Relaxed structures from a DFT study of the Σ97 (940)[001] symmetric tilt grain boundary in fcc Al

They can include metastable forms and reference structures, such as a clean host or a free molecule. Learned potentials proposed many of the starting structures, and made any amorphous part.

One form of the boundary (Al158), relaxed in r2SCAN:
158
Lattice="3.9947 0 0 -1.9973 19.6714 0 0 0 33.0794" pbc="T T T"
Al 0 17.694 0.145
Al 0 2.502 0.26
Al 1.997 6.977 0.456
Al 0 11.422 0.712
Al 1.997 15.866 0.979
Al 1.997 0.666 1.106
Al 0 5.158 1.252
Al 1.997 9.599 1.502
Al 0 14.053 1.784
Al 1.997 18.493 1.965
Al 1.997 3.319 2.068
Al 0 7.786 2.294
Al 1.997 12.242 2.523
Al 0 16.662 2.827
Al 0 1.477 2.911
Al 1.997 5.977 3.113
Al 0 10.397 3.36
Al 1.997 14.861 3.656
Al 0 19.335 3.735
Al 0 4.162 3.822
Al 1.997 8.57 4.176
Al 0 13.044 4.463
Al 1.997 17.471 4.648
Al 1.997 2.295 4.686
Al 0 6.787 4.947
Al 1.997 11.21 5.066
Al 0 0.486 5.607
Al 0 15.652 5.592
Al 1.997 5.001 5.744
Al 0 9.232 6.114
Al 0 3.123 6.292
Al 1.997 13.746 6.278
Al 0 18.343 6.291
Al 1.997 1.421 7.55
Al 0 5.82 7.498
Al 1.997 10.483 7.506
Al 1.997 16.643 7.557
Al 0 12.421 7.908
Al 1.997 7.782 8.064
Al 0 3.314 8.792
Al 0 18.56 8.834
Al 1.997 14.165 8.894
Al 0 9.623 9.081
Al 1.997 5.181 9.335
Al 0 0.692 9.527
Al 0 15.944 9.611
Al 1.997 11.522 9.935
Al 0 7.025 10.052
Al 1.997 2.515 10.419
Al 1.997 17.735 10.512
Al 0 13.317 10.663
Al 1.997 8.824 10.878
Al 0 4.4 11.256
Al 0 19.582 11.412
Al 1.997 15.131 11.519
Al 0 10.661 11.712
Al 1.997 6.218 11.954
Al 0 1.731 12.224
Al 0 16.933 12.341
Al 1.997 12.488 12.539
Al 0 8.026 12.736
Al 1.997 3.572 13.034
Al 1.997 18.763 13.187
Al 0 14.304 13.342
Al 1.997 9.843 13.554
Al 0 5.411 13.829
Al 1.997 0.937 14.035
Al 1.997 16.135 14.166
Al 0 11.669 14.361
Al 1.997 7.226 14.608
Al 0 2.773 14.863
Al 0 17.969 14.998
Al 1.997 13.497 15.167
Al 0 9.047 15.394
Al 1.997 4.603 15.668
Al 0 0.139 15.843
Al 0 15.328 15.981
Al 1.997 10.865 16.203
Al 0 6.423 16.456
Al 1.997 1.977 16.684
Al 1.997 17.17 16.8
Al 0 12.695 16.995
Al 1.997 8.249 17.252
Al 0 3.806 17.519
Al 0 19.006 17.646
Al 1.997 14.514 17.791
Al 0 10.072 18.042
Al 1.997 5.619 18.323
Al 0 1.178 18.504
Al 0 16.352 18.608
Al 1.997 11.886 18.834
Al 0 7.429 19.062
Al 1.997 3.01 19.366
Al 1.997 18.195 19.451
Al 0 13.695 19.653
Al 1.997 9.274 19.9
Al 0 4.81 20.195
Al 1.997 0.337 20.274
Al 1.997 15.509 20.362
Al 0 11.101 20.716
Al 1.997 6.627 21.003
Al 0 2.2 21.187
Al 0 17.376 21.226
Al 1.997 12.884 21.486
Al 0 8.462 21.605
Al 1.997 4.019 22.132
Al 1.997 19.185 22.147
Al 0 14.67 22.284
Al 1.997 10.439 22.654
Al 1.997 1.329 22.83
Al 0 5.925 22.818
Al 1.997 16.548 22.831
Al 0 9.189 24.046
Al 1.997 13.851 24.038
Al 0 3.028 24.097
Al 0 18.25 24.089
Al 1.997 7.25 24.448
Al 0 11.89 24.604
Al 1.997 16.357 25.332
Al 1.997 1.112 25.374
Al 0 5.507 25.434
Al 1.997 10.048 25.62
Al 0 14.49 25.874
Al 1.997 18.979 26.067
Al 1.997 3.727 26.151
Al 0 8.149 26.474
Al 1.997 12.647 26.592
Al 0 17.157 26.959
Al 0 1.936 27.051
Al 1.997 6.355 27.203
Al 0 10.847 27.418
Al 1.997 15.272 27.796
Al 1.997 0.089 27.952
Al 0 4.54 28.059
Al 1.997 9.011 28.252
Al 0 13.453 28.494
Al 1.997 17.941 28.763
Al 1.997 2.738 28.881
Al 0 7.184 29.078
Al 1.997 11.645 29.276
Al 0 16.099 29.574
Al 0 0.909 29.727
Al 1.997 5.368 29.881
Al 0 9.829 30.093
Al 1.997 14.261 30.369
Al 0 18.735 30.575
Al 0 3.537 30.706
Al 1.997 8.002 30.901
Al 0 12.445 31.148
Al 1.997 16.898 31.403
Al 1.997 1.702 31.538
Al 0 6.174 31.707
Al 1.997 10.624 31.933
Al 0 15.068 32.208
Al 1.997 19.533 32.383
Al 1.997 4.344 32.521
Al 0 8.807 32.742
Al 1.997 13.248 32.996

One form of the boundary (Al156), relaxed in r2SCAN:
156
Lattice="3.9947 0 0 -1.9973 19.6714 0 0 0 32.7224" pbc="T T T"
Al 0.999 15.734 0.143
Al 0.999 0.557 0.302
Al 2.996 5.027 0.498
Al 0.999 9.459 0.729
Al -0.999 13.906 0.954
Al 0.999 18.383 1.123
Al 0.999 3.208 1.3
Al 2.996 7.633 1.545
Al 0.999 12.083 1.762
Al -0.999 16.533 1.955
Al 2.996 1.36 2.114
Al 0.999 5.821 2.374
Al -0.999 10.273 2.565
Al 0.999 14.706 2.789
Al -0.999 19.183 2.931
Al 2.996 4.011 3.169
Al 0.999 8.447 3.39
Al -0.999 12.906 3.603
Al 0.999 17.358 3.736
Al 0.999 2.191 3.881
Al 2.996 6.615 4.234
Al 0.999 11.099 4.45
Al -0.999 15.508 4.625
Al 2.996 0.296 4.73
Al 0.999 4.817 5.068
Al 2.996 9.304 5.177
Al 0.999 13.717 5.519
Al -0.999 18.142 5.621
Al 2.996 2.975 5.798
Al 0.999 7.417 6.037
Al -0.999 11.942 6.232
Al 0.999 1.106 6.348
Al 0.999 16.33 6.307
Al 2.996 5.576 7.051
Al 0.999 10.199 7.192
Al 0.999 3.616 7.635
Al 2.996 8.275 7.624
Al -0.999 14.402 7.584
Al 0.999 18.859 7.588
Al 0.999 0.878 8.843
Al 0.999 16.093 8.849
Al -0.999 11.49 8.853
Al 0.999 6.977 8.999
Al 2.996 2.757 9.386
Al 0.999 13.401 9.546
Al -0.999 17.909 9.523
Al 2.996 8.961 10.079
Al 0.999 4.543 10.195
Al 2.996 0.046 10.447
Al -0.999 15.221 10.495
Al 0.999 10.8 10.684
Al 2.996 6.327 10.954
Al 0.999 1.913 11.309
Al 0.999 17.082 11.404
Al -0.999 12.615 11.488
Al 0.999 8.154 11.782
Al 2.996 3.73 12.019
Al -0.999 18.895 12.222
Al 0.999 14.412 12.322
Al -0.999 10.005 12.626
Al 0.999 5.543 12.841
Al 2.996 1.065 13.061
Al -0.999 16.238 13.182
Al 0.999 11.812 13.374
Al 2.996 7.359 13.637
Al 0.999 2.91 13.879
Al 0.999 18.081 14.031
Al -0.999 13.619 14.181
Al 0.999 9.187 14.437
Al 2.996 4.735 14.678
Al 0.999 0.246 14.865
Al 0.999 15.437 15.015
Al -0.999 11.015 15.248
Al 0.999 6.566 15.474
Al 2.996 2.097 15.681
Al -0.999 17.27 15.844
Al 0.999 12.828 16.053
Al 2.996 8.387 16.281
Al 0.999 3.937 16.504
Al 0.999 19.115 16.663
Al -0.999 14.644 16.86
Al 0.999 10.213 17.09
Al 2.996 5.765 17.315
Al 0.999 1.288 17.484
Al 0.999 16.463 17.661
Al -0.999 12.038 17.906
Al 0.999 7.589 18.123
Al 2.996 3.138 18.316
Al -0.999 18.311 18.475
Al 0.999 13.85 18.735
Al 2.996 9.398 18.927
Al 0.999 4.965 19.15
Al 2.996 0.488 19.292
Al -0.999 15.66 19.53
Al 0.999 11.224 19.751
Al 2.996 6.765 19.964
Al 0.999 2.313 20.097
Al 0.999 17.481 20.243
Al -0.999 13.057 20.595
Al 0.999 8.573 20.811
Al 2.996 4.164 20.987
Al -0.999 19.376 21.091
Al 0.999 14.855 21.429
Al -0.999 10.368 21.538
Al 0.999 5.954 21.88
Al 2.996 1.53 21.983
Al -0.999 16.697 22.159
Al 0.999 12.254 22.398
Al 2.996 7.729 22.593
Al 0.999 3.342 22.668
Al 0.999 18.565 22.709
Al -0.999 14.096 23.413
Al 0.999 9.472 23.553
Al 0.999 0.813 23.949
Al 2.996 5.27 23.946
Al -0.999 11.397 23.985
Al 0.999 16.055 23.996
Al 0.999 3.579 25.21
Al 2.996 8.182 25.214
Al 0.999 18.793 25.204
Al 0.999 12.694 25.36
Al -0.999 16.915 25.748
Al 2.996 1.763 25.884
Al 0.999 6.27 25.907
Al -0.999 10.711 26.44
Al 0.999 15.129 26.556
Al -0.999 19.626 26.808
Al 2.996 4.451 26.856
Al 0.999 8.872 27.046
Al -0.999 13.344 27.316
Al 0.999 17.758 27.671
Al 0.999 2.59 27.765
Al 2.996 7.057 27.849
Al 0.999 11.518 28.143
Al -0.999 15.941 28.381
Al 2.996 0.776 28.583
Al 0.999 5.259 28.683
Al 2.996 9.667 28.987
Al 0.999 14.128 29.202
Al -0.999 18.606 29.423
Al 2.996 3.433 29.543
Al 0.999 7.859 29.735
Al -0.999 12.313 29.998
Al 0.999 16.761 30.24
Al 0.999 1.591 30.392
Al 2.996 6.052 30.542
Al 0.999 10.484 30.798
Al -0.999 14.937 31.039
Al 0.999 19.425 31.226
Al 0.999 4.234 31.376
Al 2.996 8.657 31.609
Al 0.999 13.105 31.835
Al -0.999 17.575 32.042
Al 2.996 2.401 32.205
Al 0.999 6.844 32.414
Al -0.999 11.284 32.642

One form of the boundary (Al156), relaxed in r2SCAN:
156
Lattice="3.9947 0 0 -1.9973 19.6714 0 0 0 32.7105" pbc="T T T"
Al 0.999 0.896 0.123
Al 2.996 5.324 0.384
Al 0.999 9.836 0.523
Al -0.999 14.347 0.662
Al 0.999 18.776 0.923
Al 0.999 3.498 1.201
Al 2.996 7.979 1.364
Al 0.999 12.498 1.472
Al -0.999 16.973 1.712
Al 2.996 1.688 2.01
Al 0.999 6.134 2.2
Al -0.999 10.648 2.302
Al 0.999 15.159 2.48
Al -0.999 19.562 2.819
Al 2.996 4.299 3.041
Al 0.999 8.784 3.153
Al -0.999 13.311 3.274
Al 0.999 17.772 3.603
Al 0.999 2.486 3.882
Al 2.996 6.942 4.012
Al 0.999 11.451 4.093
Al -0.999 15.982 4.373
Al 2.996 0.697 4.706
Al 0.999 5.134 4.841
Al 2.996 9.62 4.899
Al 0.999 14.149 5.029
Al -0.999 18.566 5.559
Al 2.996 3.294 5.737
Al 0.999 7.752 5.809
Al -0.999 12.242 5.856
Al 0.999 16.788 6.284
Al 0.999 1.491 6.649
Al 2.996 5.955 6.735
Al 0.999 10.41 6.766
Al -0.999 14.928 6.933
Al 0.999 4.132 7.423
Al 2.996 8.612 7.438
Al 0.999 19.34 7.378
Al 0.999 13.03 7.453
Al 2.996 2.28 8.701
Al 0.999 6.781 8.701
Al -0.999 11.246 8.701
Al 0.999 15.543 8.701
Al -0.999 17.592 8.701
Al 0.999 13.03 9.949
Al 0.999 4.132 9.979
Al 2.996 8.612 9.964
Al 0.999 19.34 10.024
Al -0.999 14.928 10.469
Al 0.999 10.41 10.635
Al 2.996 5.955 10.667
Al 0.999 1.491 10.753
Al 0.999 16.788 11.118
Al -0.999 12.242 11.545
Al 0.999 7.752 11.593
Al 2.996 3.294 11.665
Al -0.999 18.566 11.843
Al 0.999 14.149 12.373
Al 2.996 9.62 12.503
Al 0.999 5.134 12.561
Al 2.996 0.697 12.696
Al -0.999 15.982 13.028
Al 0.999 11.451 13.309
Al 2.996 6.942 13.389
Al 0.999 2.486 13.519
Al 0.999 17.772 13.798
Al -0.999 13.311 14.127
Al 0.999 8.784 14.248
Al 2.996 4.299 14.361
Al -0.999 19.562 14.583
Al 0.999 15.159 14.922
Al -0.999 10.648 15.1
Al 0.999 6.134 15.202
Al 2.996 1.688 15.392
Al -0.999 16.973 15.69
Al 0.999 12.498 15.93
Al 2.996 7.979 16.037
Al 0.999 3.498 16.2
Al 0.999 18.776 16.479
Al -0.999 14.347 16.74
Al 0.999 9.836 16.878
Al 2.996 5.324 17.017
Al 0.999 0.896 17.278
Al 0.999 16.173 17.557
Al -0.999 11.692 17.72
Al 0.999 7.173 17.827
Al 2.996 2.698 18.067
Al -0.999 17.983 18.365
Al 0.999 13.537 18.555
Al 2.996 9.024 18.657
Al 0.999 4.513 18.835
Al 2.996 0.11 19.174
Al -0.999 15.373 19.396
Al 0.999 10.887 19.509
Al 2.996 6.361 19.63
Al 0.999 1.9 19.959
Al 0.999 17.186 20.238
Al 0.999 8.22 20.448
Al -0.999 12.729 20.368
Al 2.996 3.689 20.729
Al -0.999 18.975 21.061
Al 0.999 14.537 21.196
Al -0.999 10.051 21.254
Al 0.999 5.523 21.384
Al 2.996 1.106 21.914
Al -0.999 16.377 22.092
Al 2.996 7.43 22.212
Al 0.999 11.92 22.164
Al 0.999 2.884 22.639
Al 0.999 18.18 23.004
Al 0.999 9.261 23.122
Al -0.999 13.716 23.09
Al 2.996 4.744 23.288
Al 0.999 0.331 23.733
Al 0.999 6.641 23.808
Al -0.999 11.059 23.793
Al 0.999 15.539 23.778
Al 2.996 2.08 25.056
Al 0.999 4.128 25.056
Al 2.996 8.425 25.056
Al 0.999 12.891 25.056
Al -0.999 17.391 25.056
Al 0.999 6.641 26.304
Al -0.999 11.059 26.319
Al 0.999 15.539 26.334
Al 0.999 0.331 26.379
Al 2.996 4.744 26.824
Al 0.999 9.261 26.991
Al -0.999 13.716 27.022
Al 0.999 18.18 27.108
Al 0.999 2.884 27.473
Al 2.996 7.43 27.901
Al 0.999 11.92 27.948
Al -0.999 16.377 28.02
Al 2.996 1.106 28.198
Al 0.999 5.523 28.728
Al -0.999 10.051 28.858
Al 0.999 14.537 28.916
Al -0.999 18.975 29.051
Al 2.996 3.689 29.384
Al 0.999 8.22 29.664
Al -0.999 12.729 29.745
Al 0.999 17.186 29.875
Al 0.999 1.9 30.154
Al 2.996 6.361 30.483
Al 0.999 10.887 30.604
Al -0.999 15.373 30.716
Al 2.996 0.11 30.938
Al 0.999 4.513 31.277
Al 2.996 9.024 31.455
Al 0.999 13.537 31.557
Al -0.999 17.983 31.747
Al 2.996 2.698 32.045
Al 0.999 7.173 32.285
Al -0.999 11.692 32.393
Al 0.999 16.173 32.556

One form of the boundary (Al156), relaxed in r2SCAN:
156
Lattice="3.9947 0 0 -1.9973 19.6714 0 0 0 32.7479" pbc="T T T"
Al 0.999 10.541 0.06
Al -0.999 15.023 0.27
Al 0.999 19.492 0.486
Al 0.999 4.248 0.711
Al 2.996 8.695 0.877
Al 0.999 13.18 1.085
Al -0.999 17.668 1.289
Al 2.996 2.437 1.536
Al 0.999 6.864 1.714
Al -0.999 11.346 1.895
Al 0.999 15.829 2.081
Al 0.999 0.636 2.363
Al 2.996 5.061 2.538
Al 0.999 9.529 2.657
Al -0.999 13.983 2.902
Al 0.999 18.477 3.119
Al 0.999 3.241 3.435
Al 2.996 7.671 3.528
Al 0.999 12.144 3.722
Al -0.999 16.635 3.906
Al 2.996 1.464 4.245
Al 0.999 5.877 4.446
Al -0.999 10.341 4.553
Al 0.999 14.8 4.666
Al -0.999 19.285 4.977
Al 2.996 4.08 5.164
Al 0.999 8.507 5.178
Al -0.999 12.933 5.549
Al 0.999 17.413 5.704
Al 2.996 6.773 6.439
Al 0.999 2.384 6.479
Al 0.999 11.132 6.454
Al -0.999 15.596 6.545
Al 2.996 0.283 6.698
Al 0.999 13.839 7.244
Al 0.999 8.632 7.709
Al -0.999 18.216 7.663
Al 2.996 4.254 7.753
Al -0.999 10.499 8.316
Al 0.999 16.33 8.266
Al 0.999 6.038 8.47
Al 2.996 1.722 8.799
Al 0.999 12.239 9.235
Al 2.996 7.86 9.37
Al 0.999 3.44 9.499
Al -0.999 14.354 9.508
Al 0.999 18.694 9.608
Al 0.999 9.683 10.241
Al 2.996 5.257 10.373
Al 0.999 0.779 10.501
Al 0.999 16.019 10.83
Al -0.999 11.57 10.964
Al 0.999 7.051 11.179
Al 2.996 2.626 11.398
Al -0.999 17.845 11.515
Al 0.999 13.407 11.704
Al 2.996 8.901 12.005
Al 0.999 4.428 12.178
Al 0.999 19.643 12.358
Al -0.999 15.192 12.535
Al 0.999 10.749 12.808
Al 2.996 6.26 13.001
Al 0.999 1.791 13.18
Al 0.999 17.028 13.417
Al -0.999 12.587 13.581
Al 0.999 8.093 13.812
Al 2.996 3.622 14.012
Al -0.999 18.835 14.197
Al 0.999 14.399 14.409
Al -0.999 9.94 14.621
Al 0.999 5.455 14.822
Al 2.996 0.979 15.019
Al -0.999 16.217 15.235
Al 0.999 11.777 15.432
Al 2.996 7.295 15.633
Al 0.999 2.81 15.825
Al 0.999 18.036 16.062
Al -0.999 13.602 16.249
Al 0.999 9.131 16.434
Al 2.996 4.648 16.644
Al 0.999 0.18 16.86
Al 0.999 15.423 17.085
Al -0.999 10.976 17.251
Al 0.999 6.492 17.459
Al 2.996 2.003 17.662
Al -0.999 17.234 17.91
Al 0.999 12.807 18.088
Al 2.996 8.326 18.269
Al 0.999 3.842 18.455
Al 0.999 19.035 18.737
Al -0.999 14.611 18.912
Al 0.999 10.142 19.031
Al 2.996 5.689 19.276
Al 0.999 1.194 19.493
Al 0.999 16.431 19.809
Al -0.999 12 19.902
Al 0.999 7.527 20.096
Al 2.996 3.036 20.28
Al -0.999 18.207 20.619
Al 0.999 13.795 20.82
Al 2.996 9.33 20.927
Al 0.999 4.871 21.04
Al 2.996 0.386 21.351
Al -0.999 15.591 21.538
Al 0.999 11.164 21.552
Al 2.996 6.738 21.923
Al 0.999 2.259 22.077
Al 0.999 8.54 22.828
Al -0.999 12.899 22.813
Al 2.996 4.076 22.919
Al 0.999 17.287 22.853
Al -0.999 19.388 23.072
Al 0.999 5.833 23.618
Al 2.996 1.455 24.036
Al 0.999 11.04 24.083
Al -0.999 15.418 24.127
Al 0.999 3.342 24.64
Al 2.996 9.172 24.69
Al 0.999 13.633 24.844
Al -0.999 17.949 25.173
Al 0.999 7.433 25.609
Al -0.999 11.812 25.744
Al 2.996 5.318 25.882
Al 0.999 16.232 25.873
Al 0.999 0.977 25.982
Al 0.999 9.988 26.615
Al -0.999 14.415 26.747
Al 0.999 18.893 26.875
Al 0.999 3.652 27.204
Al 2.996 8.101 27.338
Al 0.999 12.621 27.553
Al -0.999 17.046 27.772
Al 2.996 1.826 27.889
Al 0.999 6.264 28.078
Al -0.999 10.771 28.379
Al 0.999 15.243 28.552
Al 0.999 0.029 28.732
Al 2.996 4.479 28.909
Al 0.999 8.922 29.182
Al -0.999 13.411 29.375
Al 0.999 17.881 29.554
Al 0.999 2.643 29.791
Al 2.996 7.085 29.955
Al 0.999 11.578 30.186
Al -0.999 16.049 30.386
Al 2.996 0.836 30.571
Al 0.999 5.272 30.783
Al 2.996 9.731 30.995
Al 0.999 14.217 31.196
Al -0.999 18.693 31.393
Al 2.996 3.455 31.609
Al 0.999 7.894 31.806
Al -0.999 12.376 32.007
Al 0.999 16.861 32.199
Al 0.999 1.636 32.436
Al 2.996 6.069 32.623

The cleaved cell (Al156), relaxed in r2SCAN with forces of up to 0.11 eV/Å left:
156
Lattice="3.9947 0 0 -1.9973 19.6714 0 0 0 45.7105" pbc="T T F"
Al 0.999 15.751 7.103
Al -0.999 11.303 7.26
Al 0.999 6.82 7.45
Al 2.996 2.353 7.649
Al -0.999 17.526 7.745
Al 0.999 13.105 7.858
Al 2.996 8.645 8.047
Al 0.999 4.168 8.252
Al 0.999 19.4 8.48
Al -0.999 14.901 8.817
Al 0.999 10.459 8.981
Al 2.996 5.985 9.169
Al 0.999 1.521 9.382
Al 0.999 16.754 9.644
Al -0.999 12.292 9.804
Al 0.999 7.831 9.976
Al 2.996 3.362 10.178
Al -0.999 18.576 10.366
Al 0.999 14.09 10.609
Al 2.996 9.621 10.773
Al 0.999 5.15 10.966
Al 2.996 0.684 11.192
Al -0.999 15.913 11.441
Al 0.999 11.444 11.6
Al 2.996 6.971 11.774
Al 0.999 2.495 11.982
Al 0.999 17.743 12.229
Al -0.999 13.279 12.422
Al 0.999 8.809 12.578
Al 2.996 4.331 12.779
Al -0.999 19.554 13.034
Al 0.999 15.122 13.254
Al -0.999 10.653 13.408
Al 0.999 6.167 13.591
Al 2.996 1.703 13.844
Al -0.999 16.957 14.085
Al 0.999 12.504 14.248
Al 2.996 8.015 14.395
Al 0.999 3.536 14.615
Al 0.999 18.782 14.894
Al -0.999 14.342 15.071
Al 0.999 9.867 15.202
Al 2.996 5.376 15.398
Al 0.999 0.927 15.679
Al 0.999 16.181 15.896
Al -0.999 11.718 16.026
Al 0.999 7.222 16.173
Al 2.996 2.739 16.453
Al -0.999 18.005 16.734
Al 0.999 13.564 16.87
Al 2.996 9.073 16.984
Al 0.999 4.567 17.202
Al 2.996 0.146 17.558
Al -0.999 15.404 17.732
Al 0.999 10.933 17.823
Al 2.996 6.418 17.974
Al 0.999 1.94 18.314
Al 0.999 17.224 18.593
Al -0.999 12.77 18.678
Al 0.999 8.274 18.772
Al 2.996 3.736 19.08
Al -0.999 19.02 19.417
Al 0.999 14.58 19.513
Al -0.999 10.106 19.567
Al 0.999 5.582 19.717
Al 2.996 1.163 20.239
Al -0.999 16.43 20.409
Al 2.996 7.497 20.532
Al 0.999 11.976 20.461
Al 0.999 2.953 20.93
Al 0.999 18.25 21.33
Al 0.999 9.324 21.423
Al -0.999 13.771 21.384
Al 2.996 4.816 21.607
Al 0.999 0.424 22.063
Al 0.999 6.711 22.117
Al -0.999 11.126 22.087
Al 0.999 15.602 22.077
Al 0.999 4.154 23.346
Al 2.996 8.457 23.363
Al 0.999 12.913 23.358
Al -0.999 17.409 23.354
Al 2.996 2.099 23.612
Al 0.999 6.647 24.609
Al -0.999 11.061 24.622
Al 0.999 15.53 24.637
Al 0.999 0.294 24.707
Al 2.996 4.753 25.112
Al 0.999 9.266 25.301
Al -0.999 13.706 25.338
Al 0.999 18.155 25.426
Al 0.999 2.884 25.758
Al 2.996 7.435 26.19
Al 0.999 11.908 26.251
Al -0.999 16.354 26.312
Al 2.996 1.091 26.483
Al 0.999 5.509 27.001
Al -0.999 10.041 27.149
Al 0.999 14.508 27.209
Al -0.999 18.946 27.328
Al 2.996 3.681 27.649
Al 0.999 8.207 27.943
Al -0.999 12.696 28.035
Al 0.999 17.149 28.14
Al 0.999 1.879 28.392
Al 2.996 6.353 28.749
Al 0.999 10.862 28.897
Al -0.999 15.331 28.993
Al 2.996 0.077 29.178
Al 0.999 4.494 29.523
Al 2.996 9 29.734
Al 0.999 13.49 29.847
Al -0.999 17.929 29.996
Al 2.996 2.674 30.265
Al 0.999 7.154 30.541
Al -0.999 11.649 30.681
Al 0.999 16.108 30.82
Al 0.999 0.855 31.038
Al 2.996 5.301 31.319
Al 0.999 9.797 31.511
Al -0.999 14.275 31.641
Al 0.999 18.705 31.83
Al 0.999 3.468 32.106
Al 2.996 7.944 32.335
Al 0.999 12.431 32.483
Al -0.999 16.882 32.656
Al 2.996 1.64 32.899
Al 0.999 6.098 33.146
Al -0.999 10.585 33.318
Al 0.999 15.067 33.479
Al -0.999 19.492 33.699
Al 2.996 4.269 33.942
Al 0.999 8.741 34.135
Al -0.999 13.236 34.277
Al 0.999 17.684 34.494
Al 0.999 2.453 34.735
Al 2.996 6.913 34.96
Al 0.999 11.401 35.12
Al -0.999 15.898 35.328
Al 2.996 0.672 35.514
Al 0.999 5.124 35.75
Al 2.996 9.596 35.929
Al 0.999 14.075 36.067
Al -0.999 18.511 36.307
Al 2.996 3.276 36.545
Al 0.999 7.75 36.751
Al -0.999 12.225 36.9
Al 0.999 16.725 37.207
Al 0.999 1.472 37.46
Al 2.996 5.946 37.681
Al 0.999 10.422 37.843
Al -0.999 14.853 37.947
Al 0.999 19.333 38.047
Al 0.999 4.106 38.268
Al 2.996 8.599 38.458
Al 0.999 13.083 38.608
